Relaxed structures: AlAs0.1875Sb0.8125/Al0.0625Ga0.9375Sb on GaSb(001)

Each layer is strained to the substrate's lattice, and an alloy is one quasirandom cell.

A superlattice of the two layers (Al26As5Ga22Sb43), relaxed in r2SCAN:
96
Lattice="8.6394 0 0 0 8.6394 0 0 0 36.4428" pbc="T T T"
Al 8.63 4.318 0.721
Al 0.111 0.004 0.798
Al 4.203 0.031 0.845
Al 4.328 4.289 0.778
As 2.133 0.031 2.271
Sb 6.5 0.026 2.251
Sb 2.135 4.298 2.273
Sb 6.505 4.291 2.323
Al 2.148 6.589 3.66
Al 2.06 2.061 3.761
Al 6.486 6.514 3.788
Al 6.601 2.118 3.884
As 0.05 2.11 5.274
Sb 4.291 2.12 5.255
Sb 0.041 6.509 5.272
Sb 4.276 6.523 5.259
Al 0.028 4.206 6.661
Al 4.302 4.316 6.741
Al 0.103 0.092 6.772
Al 4.208 0.009 6.856
As 2.136 0.019 8.247
Sb 6.495 0.016 8.244
Sb 2.142 4.306 8.261
Sb 6.503 4.303 8.253
Al 2.157 2.05 9.696
Al 2.143 6.594 9.676
Al 6.479 2.137 9.818
Al 6.495 6.502 9.793
Sb 0.042 2.117 11.301
Sb 4.275 2.116 11.298
Sb 0.043 6.526 11.299
Sb 4.278 6.523 11.298
Al 0.038 4.322 12.776
Al 4.284 4.305 12.794
Al 0.105 0.002 12.911
Al 4.207 0.017 12.929
Sb 6.493 4.294 14.3
As 2.14 0.024 14.365
Sb 6.49 0.017 14.353
Sb 2.149 4.306 14.367
Al 2.064 2.062 15.847
Al 6.48 6.464 15.832
Al 2.154 6.59 15.762
Al 6.591 2.165 15.917
As 0.025 2.148 17.312
Sb 4.31 2.14 17.326
Sb 0.017 6.489 17.333
Sb 4.299 6.497 17.34
Al 8.638 0.117 18.771
Ga 0.03 4.221 18.759
Ga 4.291 4.309 18.838
Ga 4.325 0.007 18.881
Sb 6.498 4.295 20.309
Sb 2.141 0.022 20.358
Sb 6.501 0.021 20.362
Sb 2.142 4.293 20.362
Ga 6.508 6.466 21.849
Ga 2.162 2.155 21.913
Ga 6.478 2.171 21.893
Ga 2.133 6.48 21.863
Sb 4.324 2.164 23.424
Sb 8.635 2.163 23.427
Sb 4.323 6.475 23.369
Sb 8.637 6.476 23.419
Ga 0 4.321 24.95
Ga 4.32 4.332 24.931
Ga 4.322 8.628 24.931
Ga 8.637 8.638 24.947
Sb 2.166 4.324 26.468
Sb 6.473 4.324 26.468
Sb 2.163 8.635 26.475
Sb 6.476 8.635 26.474
Ga 2.165 2.167 28.002
Ga 6.474 2.164 27.998
Ga 2.163 6.473 28.007
Ga 6.476 6.475 28.003
Sb 4.323 2.164 29.539
Sb 8.636 2.171 29.532
Sb 4.323 6.476 29.539
Sb 8.635 6.468 29.531
Ga 4.318 -0.001 31.063
Ga 4.332 4.321 31.077
Ga 8.627 4.323 31.081
Al 0.001 8.636 31.069
Sb 2.165 4.324 32.59
Sb 6.474 4.326 32.645
Sb 2.173 8.634 32.603
Sb 6.466 8.633 32.6
Ga 6.472 2.132 34.147
Ga 2.164 2.167 34.113
Ga 2.179 6.471 34.134
Ga 6.46 6.507 34.175
Sb 0.016 2.141 35.653
Sb 4.3 2.143 35.669
Sb 0.019 6.501 35.662
Sb 4.3 6.496 35.729
